Relaxed structures from a DFT study of pyridine adsorbed on a free monolayer of MoS2, with one top S in 16 missing

They can include metastable forms and reference structures, such as a clean host or a free molecule. Learned potentials proposed many of the starting structures, and made any amorphous part.

A slab (C5H5Mo16NS31), relaxed in r2SCAN+rVV10 with the first atom held:
58
Lattice="12.6927 0 0 -6.3464 10.9922 0 0 0 24" pbc="T T F"
S 1.587 0.916 5.052
S 4.772 6.424 5.049
S 3.167 9.205 5.049
S 6.333 9.179 5.002
S 4.751 0.938 5.101
S 7.916 0.938 5.104
S 11.076 0.918 5.053
S -0.016 3.679 5.075
S 3.173 3.676 5.087
S 6.334 3.679 5.103
S 9.496 3.677 5.094
S -1.604 6.43 5.075
S 1.576 6.432 5.067
S 7.896 6.425 5.054
S -3.195 9.201 5.053
S -0.013 9.193 5.088
Mo -0.013 1.82 6.607
Mo 3.154 1.841 6.642
Mo 9.512 1.84 6.648
Mo -1.604 4.596 6.635
Mo 1.579 4.596 6.626
Mo 4.753 4.609 6.645
Mo 7.913 4.609 6.648
Mo -3.214 7.363 6.607
Mo -0.013 7.352 6.627
Mo 3.188 7.363 6.599
Mo 6.332 7.402 6.569
Mo -4.822 10.067 6.57
Mo -1.612 10.096 6.644
Mo 1.585 10.096 6.644
Mo 4.795 10.068 6.568
Mo 6.333 1.851 6.663
S 1.528 0.865 8.163
S 4.734 0.929 8.209
S 7.93 0.927 8.211
S 11.14 0.863 8.164
S -0.009 3.662 8.172
S 3.155 3.686 8.196
S 6.331 3.696 8.212
S 9.511 3.686 8.2
S -1.616 6.444 8.173
S 1.594 6.442 8.155
S 4.783 6.508 8.161
S 7.88 6.508 8.164
S -3.271 9.175 8.162
S -0.014 9.172 8.196
S 3.246 9.172 8.16
H 1.869 4.052 11.222
N 2.92 5.821 11.198
C 2.833 7.152 11.238
H 3.773 7.694 11.179
C 1.778 5.134 11.263
C 1.63 7.844 11.34
H -0.368 5.116 11.408
C 0.525 5.729 11.367
C 0.45 7.115 11.406
H 1.624 8.927 11.36
H -0.508 7.617 11.477

A slab (C5H5Mo16NS31), relaxed in r2SCAN+rVV10 with the first atom held:
58
Lattice="12.6927 0 0 -6.3464 10.9922 0 0 0 24" pbc="T T F"
S 1.587 0.916 5.052
S 4.768 6.432 5.044
S 7.894 6.432 5.045
S 3.166 9.206 5.049
S 6.331 9.182 5.002
S 4.746 0.938 5.096
S 7.916 0.939 5.096
S 11.076 0.919 5.051
S -0.015 3.681 5.073
S 3.165 3.678 5.084
S 6.331 3.682 5.088
S 9.496 3.679 5.085
S -1.604 6.435 5.073
S 1.572 6.435 5.072
S -3.197 9.205 5.05
S -0.015 9.193 5.088
Mo -0.015 1.822 6.606
Mo 3.153 1.843 6.642
Mo 9.509 1.843 6.642
Mo -1.607 4.599 6.628
Mo 1.576 4.599 6.628
Mo 4.75 4.613 6.634
Mo 7.911 4.613 6.634
Mo -3.217 7.365 6.602
Mo -0.015 7.355 6.63
Mo 3.186 7.366 6.601
Mo 6.331 7.403 6.567
Mo -4.823 10.069 6.57
Mo -1.614 10.099 6.642
Mo 1.583 10.099 6.642
Mo 4.793 10.07 6.569
Mo 6.331 1.854 6.65
S 1.526 0.867 8.162
S 4.736 0.934 8.206
S 7.926 0.934 8.206
S 11.136 0.867 8.161
S -0.015 3.665 8.169
S 3.156 3.69 8.191
S 6.33 3.699 8.187
S 9.505 3.691 8.192
S -1.623 6.444 8.169
S 1.592 6.444 8.168
S 4.783 6.508 8.157
S 7.878 6.508 8.158
S -3.273 9.175 8.161
S -0.015 9.177 8.194
S 3.243 9.176 8.16
H 4.246 5.181 11.135
N 6.301 5.294 11.14
C 5.163 4.603 11.227
C 7.44 4.607 11.242
H 8.356 5.187 11.161
C 5.109 3.226 11.413
C 7.496 3.23 11.43
C 6.303 2.525 11.518
H 4.153 2.721 11.467
H 8.453 2.728 11.496
H 6.304 1.45 11.654

A slab (C5H5Mo16NS31), relaxed in r2SCAN+rVV10 with the first atom held:
58
Lattice="12.6927 0 0 -6.3464 10.9922 0 0 0 24" pbc="T T F"
S 1.587 0.916 5.052
S 4.769 6.427 5.049
S 7.893 6.426 5.049
S 3.167 9.201 5.049
S 6.331 9.178 5.005
S 4.748 0.937 5.097
S 7.914 0.938 5.096
S 11.076 0.916 5.051
S -0.015 3.679 5.076
S 3.167 3.677 5.088
S 6.331 3.679 5.096
S 9.495 3.678 5.087
S -1.605 6.431 5.075
S 1.573 6.431 5.074
S -3.198 9.201 5.05
S -0.016 9.188 5.085
Mo -0.015 1.819 6.607
Mo 3.153 1.84 6.641
Mo 9.509 1.84 6.64
Mo -1.607 4.596 6.632
Mo 1.576 4.596 6.632
Mo 4.751 4.609 6.64
Mo 7.911 4.609 6.641
Mo -3.217 7.361 6.605
Mo -0.016 7.352 6.63
Mo 3.186 7.361 6.603
Mo 6.331 7.4 6.57
Mo -4.823 10.068 6.571
Mo -1.613 10.096 6.639
Mo 1.582 10.096 6.638
Mo 4.792 10.068 6.57
Mo 6.331 1.851 6.656
S 1.528 0.865 8.161
S 4.734 0.928 8.205
S 7.928 0.928 8.204
S 11.134 0.865 8.16
S -0.016 3.661 8.172
S 3.155 3.685 8.195
S 6.331 3.696 8.205
S 9.507 3.684 8.194
S -1.622 6.442 8.171
S 1.591 6.442 8.171
S 4.783 6.503 8.159
S 7.877 6.503 8.16
S -3.27 9.175 8.159
S -0.015 9.175 8.192
S 3.237 9.175 8.157
N 6.302 7.773 10.983
H -4.337 7.895 10.999
H 4.246 7.871 10.988
C 5.159 8.458 11.045
C 7.436 8.472 11.051
C 5.096 9.841 11.168
C -5.211 9.855 11.174
H 4.136 10.341 11.204
H -4.257 10.367 11.214
C 6.285 10.555 11.231
H -0.069 0.643 11.317

A slab (C5H5Mo16NS31), relaxed in r2SCAN+rVV10 with the first atom held:
58
Lattice="12.6927 0 0 -6.3464 10.9922 0 0 0 24" pbc="T T F"
S 1.587 0.916 5.052
S 11.076 0.916 5.049
S 7.893 6.428 5.049
S 6.33 9.179 5.002
S 4.746 0.936 5.103
S 7.91 0.935 5.098
S -0.014 3.68 5.072
S 3.167 3.676 5.091
S 6.327 3.677 5.098
S 9.494 3.677 5.08
S -1.604 6.434 5.072
S 1.573 6.432 5.076
S 4.766 6.426 5.052
S -3.197 9.202 5.053
S -0.017 9.191 5.091
S 3.164 9.201 5.053
Mo -0.017 1.821 6.605
Mo 3.151 1.84 6.646
Mo 9.508 1.84 6.637
Mo -1.606 4.596 6.626
Mo 1.574 4.596 6.632
Mo 4.75 4.608 6.644
Mo 7.91 4.608 6.636
Mo -3.215 7.361 6.605
Mo -0.017 7.352 6.632
Mo 3.184 7.362 6.608
Mo 6.331 7.402 6.569
Mo -4.825 10.067 6.571
Mo -1.615 10.095 6.646
Mo 1.582 10.096 6.644
Mo 4.791 10.068 6.569
Mo 6.33 1.851 6.66
S 1.522 0.864 8.163
S 4.734 0.929 8.21
S 7.93 0.93 8.207
S 11.133 0.867 8.16
S -0.019 3.662 8.171
S 3.152 3.686 8.198
S 6.333 3.697 8.207
S 9.507 3.685 8.178
S -1.621 6.438 8.171
S 1.588 6.441 8.173
S 4.783 6.506 8.162
S 7.88 6.502 8.16
S -3.275 9.172 8.163
S -0.016 9.173 8.198
S 3.242 9.175 8.162
H -1.009 2.57 11.228
N -1.919 4.416 11.223
H -3.023 6.152 11.223
C 10.727 3.083 11.279
C 9.611 5.068 11.277
H 9.573 1.274 11.421
C 9.546 2.357 11.389
C 8.345 3.05 11.443
C 8.377 4.437 11.387
H 7.466 5.023 11.418
H 7.402 2.521 11.519
